Relaxed structures: amorphous Ge7Se55Te38

A learned potential made each cell by melting and quenching, and DFT then relaxed it at 0 K.

A cell of the glass, with its volume free (Ge7Se55Te38), relaxed in r2SCAN+rVV10:
100
Lattice="14.8199 0 0 0 14.8199 0 0 0 14.8199" pbc="T T T"
Se 7.732 3.54 0.314
Te 13.231 0.779 0.469
Te 3.184 5.637 0.596
Te 10.033 6.933 0.69
Se 4.206 14.335 0.698
Se 13.443 9.338 0.804
Te 10.264 4.035 0.996
Te 8.909 14.164 1.008
Te 6.907 7.373 1.368
Te 4.077 8.078 1.563
Te 3.389 1.636 1.814
Te 0.132 13.92 1.871
Se 13.096 4.321 2.024
Se 0.564 10.047 1.97
Te 10.974 0.957 2.123
Se 8.849 10.279 2.201
Se 5.318 13.156 2.425
Te 6.483 4.09 2.464
Se 1.341 5.437 2.647
Te 13.459 6.693 2.974
Se 10.93 7.315 3.167
Se 1.405 0.763 3.296
Te 3.433 11.66 3.309
Se 6.616 1.741 3.509
Se 7.671 8.626 3.488
Te 10.902 10.861 3.618
Te 9.206 4.717 4.039
Te 13.066 2.89 4.223
Se 9.971 13.221 4.179
Te 0.192 9.837 4.464
Ge 2.402 5.418 4.715
Te 8.863 2.03 4.789
Se 3.487 3.301 4.94
Se 4.174 7.032 4.889
Te 13.611 12.248 5.28
Se 6.998 12.102 5.422
Se 11.5 4.374 5.537
Se 7.691 5.839 5.859
Te 3.198 12.627 5.873
Te 9.231 9.705 6.238
Se 0.749 5.928 6.34
Te 5.128 0.261 6.37
Te 11.239 7.711 6.466
Te 9.137 13.564 6.566
Se 1.128 0.502 6.718
Se 5.283 11.218 6.734
Ge 3.082 1.877 6.814
Se 12.482 1.555 7.004
Se 4.513 6.359 7.136
Se 11.95 14.094 7.178
Se 6.604 2.191 7.48
Se 13.283 10.971 7.502
Ge 2.311 7.039 7.724
Se 2.162 9.437 7.732
Se 9.065 5.91 7.895
Te 7.304 9.089 8.123
Se 14.528 1.748 8.183
Se 12.35 7.941 8.76
Se 3.222 2.787 9.007
Se 9.52 2.055 9.08
Se 0.009 11.751 9.081
Te 10.258 11.676 9.291
Ge 5.349 1.659 9.408
Se 7.239 5.349 9.362
Se 5.231 14.06 9.378
Se 12.582 4.462 9.578
Se 7.79 11.189 9.64
Se 1.755 6.603 9.979
Ge 2.215 8.932 10.082
Te 10.969 6.403 10.299
Ge 8.17 3.469 10.439
Te 11.593 2.362 10.589
Se 4.444 9.462 10.739
Te 13.568 13.259 10.767
Te 0.762 0.29 10.95
Se 11.44 10.522 11.29
Se 6.354 2.328 11.478
Te 8.142 8.571 11.485
Te 9.354 13.901 11.573
Se 0.676 9.799 11.688
Se 3.217 4.569 11.861
Te 5.657 13.485 11.865
Te 3.144 12.333 12.05
Se 9.69 4.259 12.159
Se 14.315 3.44 12.459
Se 13.516 7.208 12.506
Ge 10.051 11.682 12.847
Se 3.184 2.448 12.852
Se 4.828 5.764 13.117
Te 8.117 6.203 13.062
Se 1.709 14.202 13.18
Te 1.182 7.827 13.255
Te 4.273 8.758 13.299
Se 13.085 5.186 13.541
Se 8.245 10.215 13.454
Se 8.357 0.44 13.642
Se 13.363 11.171 14.143
Se 3.623 11.213 14.269
Te 1.108 2.676 14.389
Se 11.358 12.327 14.75

A cell of the glass, with its volume free (Ge7Se55Te38), relaxed in r2SCAN+rVV10:
100
Lattice="14.9242 0 0 0 14.9242 0 0 0 14.9242" pbc="T T T"
Te 4.003 12.445 0.046
Te 14.347 5.807 0.206
Ge 4.179 4.491 0.507
Se 9.839 12.152 0.645
Se 4.511 14.886 0.673
Te 0.931 13.116 0.775
Se 10.938 4.071 0.961
Te 2.096 8.626 1.566
Se 5.667 3.071 1.68
Se 2.337 5.212 1.729
Se 13.266 9.037 2.106
Se 7.09 14.206 2.191
Te 13.558 14.266 2.194
Te 10.606 0.968 2.462
Se 13.969 6.83 2.523
Ge 9.385 13.579 2.545
Te 1.321 2.707 2.588
Te 4.653 8.564 2.734
Te 0.373 10.537 2.844
Te 7.644 5.669 2.958
Te 3.094 12.381 3.211
Se 7.556 8.163 3.355
Se 12.953 12.292 3.598
Se 0.315 0.411 3.856
Te 4.222 0.958 4.017
Te 5.426 11.139 4.08
Se 5.468 4.99 4.281
Se 8.974 1.868 4.421
Te 10.875 9.21 4.565
Se 9.419 12.357 4.607
Te 6.383 14.156 4.666
Se 9.878 3.996 4.806
Te 0.258 4.256 4.824
Se 11.643 6.792 4.798
Te 13.15 2.335 5.031
Se 2.124 12.816 5.647
Se 4.978 6.789 5.749
Te 8.452 8.674 5.788
Te 11.241 13.784 5.837
Te 1.756 7.387 6.065
Te 4.186 2.66 6.182
Se 2.272 10.609 6.43
Se 11.438 3.446 6.626
Se 14.471 8.61 6.826
Se 13.804 0.458 6.924
Se 1.969 1.739 7.082
Te 12.779 6.784 7.099
Te 4.743 10.375 7.206
Te 8.316 1.703 7.465
Se 1.504 5.428 7.686
Se 9.819 14.516 7.827
Se 5.052 6.033 8.018
Se 11.697 10.8 8.183
Te 2.624 14.603 8.422
Se 8.638 5.51 8.592
Te 10.295 8.704 8.65
Se 6.904 7.09 8.943
Te 12.632 1.233 8.961
Se 6.598 0.797 9.083
Se 7.303 11.177 9.12
Te 3.268 9.827 9.634
Se 1.172 6.606 9.73
Te 14.688 2.978 9.784
Se 14.58 12.049 10.09
Se 11.968 6.164 10.437
Se 8.775 9.771 10.395
Ge 12.356 11.343 10.416
Se 9.586 2.358 10.626
Ge 8.291 4.452 10.704
Se 3.924 12.568 10.784
Te 2.656 0.871 10.946
Se 13.492 7.936 11.056
Ge 5.905 11.295 11.072
Se 10.767 13.015 11.121
Se 7.921 0.798 11.155
Se 6.06 3.961 11.3
Se 2.907 6.326 11.254
Se 4.996 9.117 11.391
Te 13.012 4.18 11.645
Se 4.836 14.696 11.718
Se 12.151 9.582 12.064
Se 13.388 0.531 12.41
Te 1.732 4.485 12.639
Se 8.807 5.906 12.55
Te 0.15 12.41 12.619
Se 7.385 12.129 12.749
Ge 11.599 14.052 13.097
Te 0.473 9.703 13.193
Ge 6.855 4.809 13.402
Se 3.662 3.102 13.519
Te 10.269 2.816 13.62
Se 9.708 0.34 13.983
Se 2.851 9.448 14.122
Se 5.358 6.326 14.443
Te 14.017 1.846 14.55
Se 11.823 5.82 14.587
Te 6.383 10.992 14.782
Se 12.085 12.439 14.842
Te 1.853 0.74 14.895
Se 7.433 2.998 14.884

A cell of the glass, with its volume free (Ge7Se55Te38), relaxed in r2SCAN+rVV10:
100
Lattice="14.8732 0 0 0 14.8732 0 0 0 14.8732" pbc="T T T"
Te 1.372 0.257 0.075
Te 10.705 1.552 0.544
Te 7.953 11.426 0.568
Se 13.041 6.505 0.683
Se 12.528 10.383 0.674
Se 11.286 13.857 0.678
Se 4.484 13.561 0.774
Se 5.033 7.538 1.076
Te 9.866 4.89 1.364
Te 2.52 12.195 1.639
Te 1.92 3.69 1.832
Te 1.507 8.047 1.873
Se 6.092 12.293 2.025
Se 9.683 12.733 1.97
Se 7.429 4.677 2.085
Se 13.133 3.172 2.385
Ge 13.161 9.538 2.814
Te 6.777 7.062 2.888
Se 12.534 7.228 2.883
Te 13.817 0.794 3.04
Se 3.906 4.821 3.132
Te 7.63 1.39 3.261
Te 4.879 1.326 3.362
Se 14.841 4.506 3.385
Se 0.576 9.981 3.363
Te 9.802 8.89 3.627
Se 11.635 0.034 4.031
Te 2.146 13.572 4.071
Se 8.057 10.689 4.195
Se 4.557 9.442 4.422
Se 11.775 10.27 4.57
Se 4.557 13.917 4.706
Se 4.401 3.476 4.976
Te 10.18 3.979 4.973
Te 8.112 14.076 5.037
Se 3.006 7.87 5.242
Se 8.017 5.606 5.333
Se 11.792 5.411 6.15
Se 4.523 11.129 6.057
Se 13.638 12.491 6.173
Te 0.203 3.367 6.426
Se 8.496 11.443 6.391
Te 11.749 0.929 6.454
Te 4.586 6.295 6.514
Se 8.715 7.395 6.599
Se 0.699 5.86 6.697
Se 14.006 14.711 6.975
Se 14.698 9.061 7.316
Te 6.993 0.214 7.397
Te 7.662 2.81 7.845
Se 10.874 9.667 7.931
Te 6.182 10.584 7.947
Ge 14.585 11.328 8.013
Se 1.865 12.289 8.219
Se 11.22 5.113 8.526
Te 2.77 5.489 8.475
Te 12.765 8.145 8.699
Se 9.917 13.241 8.677
Te 7.522 6.579 8.814
Te 0.6 2.756 9.034
Te 10.296 2.814 9.016
Se 4.207 1.478 9.115
Se 4.314 9.402 9.495
Ge 11.127 11.384 9.563
Se 13.43 11.827 10.03
Ge 2.906 11.176 10.074
Se 4.926 5.222 10.263
Te 2.446 0.248 10.509
Se 13.364 0.245 10.516
Se 9.091 7.401 10.622
Se 9.85 14.614 10.586
Ge 4.971 2.964 10.835
Te 0.968 6.578 10.901
Te 13.17 2.75 10.978
Te 8.11 9.804 10.993
Se 7.359 2.737 11.28
Te 7.355 14.035 11.275
Se 1.14 10.242 11.383
Te 4 13.069 11.56
Se 10.255 10.889 11.758
Se 12.569 8.285 12.196
Se 13.701 6.189 12.356
Se 3.043 6.962 12.364
Se 0.35 3.339 12.481
Se 3.744 2.213 12.747
Te 12.743 14.035 12.804
Se 10.769 2.151 12.976
Ge 2.542 9.212 13.016
Te 0.381 13.117 13.244
Se 4.572 10.398 13.561
Te 9.425 5.837 13.654
Se 7.446 14.535 13.687
Te 7.468 2.459 13.789
Te 6.114 8.378 13.784
Se 14.65 2.178 14.446
Te 4.992 3.708 14.419
Se 9.56 8.228 14.547
Ge 11.938 8.339 14.483
Se 0.808 9.289 14.633
Se 2.192 5.357 14.866

A cell of the glass, with its volume free (Ge7Se55Te38), relaxed in r2SCAN+rVV10:
100
Lattice="14.8647 0 0 0 14.8647 0 0 0 14.8647" pbc="T T T"
Se 9.182 12.626 0.051
Se 2.324 4.769 0.263
Te 11.023 1.844 0.405
Te 12.753 5.871 0.561
Ge 9.53 10.405 0.821
Se 2.347 12.438 0.808
Se 13.365 12.078 1.096
Se 5.684 13.047 1.096
Te 14.573 1.858 1.19
Se 3.688 8.233 1.27
Se 7.376 9.444 1.317
Ge 14.198 9.879 1.589
Te 1.558 6.766 1.655
Ge 6.643 4.811 2.102
Te 7.96 13.743 2.089
Se 9.624 6.543 2.18
Se 5.497 2.744 2.296
Se 12.426 8.477 2.301
Se 8.899 4.387 2.756
Se 10.845 10.195 2.869
Te 2.755 0.991 2.974
Se 0.018 3.677 2.984
Te 0.534 14.056 3.015
Te 12.529 4.643 3.076
Ge 7.922 7.962 3.119
Se 1.076 9.909 3.248
Te 4.484 13.235 3.404
Se 5.994 6.593 3.532
Se 10.703 13.941 3.961
Te 9.601 1.323 4.467
Se 6.348 14.285 4.556
Se 9.338 12.148 4.704
Se 14.042 0.232 4.928
Te 1.626 6.032 4.882
Te 14.39 10.358 5.217
Se 8.118 8.936 5.321
Te 3.617 4.277 5.566
Te 2.844 1.608 5.707
Se 13.752 7.99 5.904
Se 10.255 5.596 6.031
Te 5.253 10.998 6.004
Te 10.524 8.541 6.055
Te 13.322 3.321 6.247
Se 3.254 12.629 6.258
Te 3.524 8.809 6.51
Te 10.96 11.441 6.628
Se 0.035 13.596 6.619
Te 9.759 1.607 7.19
Se 0.643 7.028 7.208
Se 12.194 5.3 7.364
Se 12.293 1.45 7.653
Se 6.847 6.437 7.769
Se 6.622 0.262 8.038
Te 6.008 2.697 8.045
Te 6.719 11.593 8.509
Te 8.983 5.364 8.718
Se 0.147 14.671 8.689
Se 1.338 4.113 8.824
Te 1.523 11.495 8.824
Se 3.151 9.494 8.918
Te 4.462 13.703 8.936
Se 10.451 13.668 9.146
Se 10.394 7.533 9.302
Te 2.475 0.97 9.382
Te 12.126 10.197 9.492
Te 6.263 8.097 9.64
Se 3.3 4.809 10.012
Se 14.308 4.387 10.186
Te 14.471 7.058 10.236
Se 10.154 0.558 10.715
Te 4.77 2.75 10.666
Te 14.662 10.346 10.722
Se 10.815 11.926 10.805
Te 7.549 12.844 11.231
Se 10.896 4.388 11.347
Se 5.581 6.267 11.28
Se 5.36 14.247 11.346
Se 5.034 10.366 11.417
Se 12.329 1.03 11.523
Te 7.955 5.11 11.469
Ge 10.929 6.715 11.537
Se 13.061 7.428 12.347
Se 0.311 13.059 12.419
Se 3.246 9.854 12.805
Se 6.774 11.13 12.92
Te 9.049 7.616 13.052
Se 0.982 4.82 13.201
Te 9.189 2.671 13.4
Se 3.655 2.512 13.513
Se 0.788 0.224 13.676
Te 12.164 14.671 13.719
Se 7.109 1.221 13.851
Se 4.117 7.894 13.913
Se 10.736 9.54 13.863
Te 13.635 3.627 13.95
Se 0.332 9.477 14.311
Te 3.233 14.702 14.423
Ge 0.397 11.858 14.464
Se 6.359 5.149 14.637
Ge 5.644 2.858 14.727

A cell of the glass, with its volume free (Ge7Se55Te38), relaxed in r2SCAN+rVV10:
100
Lattice="14.8241 0 0 0 14.8241 0 0 0 14.8241" pbc="T T T"
Te 3.845 5.833 0.097
Se 0.478 12.195 0.416
Se 5.592 8.825 0.501
Te 6.014 4.192 0.724
Se 14.764 6.147 0.689
Ge 7.63 7.575 0.689
Se 12.878 1.209 0.914
Te 1.77 4.207 1.234
Se 7.542 12.367 1.361
Se 8.949 2.343 1.475
Se 12.866 5.209 1.633
Se 9.149 9.001 1.884
Se 13.262 9.085 2.004
Se 5.087 14.522 2.022
Ge 13.892 11.378 2.147
Se 7.155 5.886 2.298
Se 2.31 8.183 2.32
Se 12.009 12.794 2.482
Te 14.291 2.475 2.7
Te 3.743 1.759 2.755
Se 4.048 11.233 3.001
Te 1.358 0.341 3.227
Ge 6.465 11.311 3.171
Te 9.326 0.582 3.292
Ge 0.336 8.926 3.427
Se 7.696 9.301 3.691
Te 2.016 4.416 3.929
Se 3.69 9.1 3.977
Se 0.523 11.249 4.025
Te 13.035 14.257 4.306
Se 7.188 0.704 4.784
Se 6.658 3.052 4.793
Te 9.052 4.017 5.001
Te 12.473 4.858 4.967
Se 6.68 12.452 5.255
Te 5.399 6.07 5.427
Se 0.242 7.583 5.373
Te 4.162 13.055 5.593
Te 11.928 12.22 6.017
Te 8.063 6.621 6.08
Se 9.772 13.409 6.101
Te 1.214 0.393 6.153
Se 13.257 8.719 6.322
Se 2.531 2.453 6.624
Se 13.433 3.209 6.691
Te 11.493 6.778 6.69
Te 10.319 1.612 6.859
Se 4.997 8.99 7.302
Te 7.484 9.721 7.292
Te 4.956 0.203 7.453
Se 10.667 9.855 7.519
Te 0.704 4.23 7.652
Se 4.571 5.182 7.731
Se 0.363 11.227 7.732
Se 13.577 12.912 7.998
Se 10.115 3.891 8.231
Te 6.963 4.346 8.432
Te 7.152 13.816 8.528
Se 11.911 0.563 8.632
Se 3.756 10.507 8.594
Se 0.582 7.679 9.167
Te 13.423 6.115 9.546
Se 7.705 9.706 9.897
Te 10.255 10.23 9.942
Te 14.728 9.998 10
Te 0.124 1.68 10.063
Se 11.424 3.629 10.137
Se 7.734 6.198 10.059
Te 10.396 13.988 10.203
Se 2.58 2.354 10.284
Se 6.057 3.024 10.464
Se 8.652 1.076 10.565
Se 6.017 12.708 10.596
Se 2.369 13.141 10.581
Se 4.404 9.921 10.803
Te 4.362 14.672 11.08
Se 13.653 12.935 11.646
Ge 0.687 14.447 11.633
Te 3.164 7.933 11.762
Se 14.079 5.595 12.008
Te 9.854 2.691 12.195
Te 6.992 4.886 12.208
Te 2.926 3.934 12.408
Te 8.427 13.052 12.558
Te 11.782 6.334 12.99
Se 14.311 9.17 13.019
Se 8.196 10.536 13.002
Se 4.849 2.489 13.233
Se 8.539 6.998 13.423
Ge 13.807 11.498 13.549
Se 1.8 8.936 13.635
Se 1.248 0.622 13.723
Te 13.987 2.153 13.651
Se 4.381 11.838 13.953
Te 4.586 14.408 14.214
Se 8.512 1.177 14.271
Se 11.581 11.228 14.29
Te 10.498 13.703 14.368
Se 11.539 4.38 14.528
Ge 6.455 10.918 14.604

A cell of the glass, with its volume free (Ge7Se55Te38), relaxed in r2SCAN+rVV10:
100
Lattice="14.7995 0 0 0 14.7995 0 0 0 14.7995" pbc="T T T"
Se 8.798 7.09 0.107
Se 7.007 0.736 0.18
Se 10.128 3.406 0.352
Se 2.494 5.204 0.377
Se 6.361 4.104 0.56
Te 10.478 10.413 0.688
Te 11.541 14.436 1.083
Te 0.076 8.815 1.209
Se 4.429 12.934 1.387
Ge 3.615 6.979 1.483
Te 0.573 12.748 1.462
Te 11.488 5.267 1.737
Se 12.843 1.67 2.109
Te 0.6 1.602 2.208
Se 3.515 2.55 2.158
Se 8.532 12.266 2.394
Se 2.255 8.605 2.576
Te 7.013 5.453 2.652
Se 12.117 11.016 2.826
Se 13.099 6.997 3.295
Se 9.635 0.614 3.382
Te 9.146 8.412 3.387
Se 5.736 9.687 3.356
Se 4.556 5.987 3.471
Se 1.628 11.91 3.601
Te 8.613 2.977 3.843
Se 6.766 11.867 3.802
Se 5.979 0.662 4.07
Se 10.57 4.531 4.113
Ge 4.046 2.077 4.328
Te 11.788 8.917 4.258
Te 1.658 6.133 4.429
Se 4.206 9.963 5.073
Te 11.328 14.397 5.071
Se 2.295 0.756 5.338
Te 14.252 11.515 5.346
Te 13.553 3.763 5.484
Se 8.529 7.23 5.568
Se 1.319 3.883 5.72
Se 4.457 3.891 5.855
Se 9.975 12.526 5.931
Te 3.615 13.435 5.953
Se 6.058 14.492 6.202
Se 1.963 7.571 6.521
Se 7.455 9.03 6.744
Te 4.585 8.034 6.788
Se 11.066 1.292 7.06
Se 1.169 11.118 7.227
Te 7.716 3.254 7.286
Te 13.253 5.861 7.34
Te 11.843 10.828 7.33
Te 8.652 0.654 7.674
Se 14.327 14.497 7.866
Te 3.778 2.796 8.171
Te 10.772 5.147 8.187
Se 3.469 13.998 8.506
Te 0.254 2.075 8.68
Ge 1.265 13.071 8.659
Se 13.103 9.028 8.977
Se 7.328 8.041 9.092
Te 2.651 5.811 9.322
Te 6.118 3.693 9.44
Te 3.789 10.235 9.374
Te 12.145 12.709 9.446
Se 11.217 3.066 9.565
Te 1.772 8.322 10.136
Te 6.591 10.234 10.086
Se 10.328 11.358 10.662
Se 3.33 1.214 10.779
Ge 11.744 9.45 10.876
Se 0.918 12.306 10.914
Te 6.68 0.631 11.034
Se 1.047 1.866 11.028
Se 10.596 7.417 11.289
Se 3.531 4.841 11.583
Te 8.389 4.774 11.715
Se 6.841 6.977 11.713
Te 3.329 11.928 11.695
Se 7.508 13.141 11.668
Te 12.802 14.713 11.904
Te 10.157 0.66 11.956
Se 10.786 3.149 12.027
Se 0.038 6.411 12.361
Se 13.324 10.003 12.591
Ge 8.763 7.989 12.72
Ge 2.319 6.252 13.067
Se 3.357 8.413 13.14
Te 4.975 1.1 13.234
Se 8.546 10.256 13.247
Se 13.745 3.054 13.711
Se 13.04 13.371 14.115
Se 13.789 5.361 14.218
Ge 8.415 4.812 14.337
Se 12.216 8.865 14.307
Se 0.945 2.121 14.433
Te 7.921 13.211 14.532
Te 2.763 14.014 14.581
Se 5.115 7.896 14.672
Se 1.126 10.737 14.693
Te 5.781 11.309 14.775
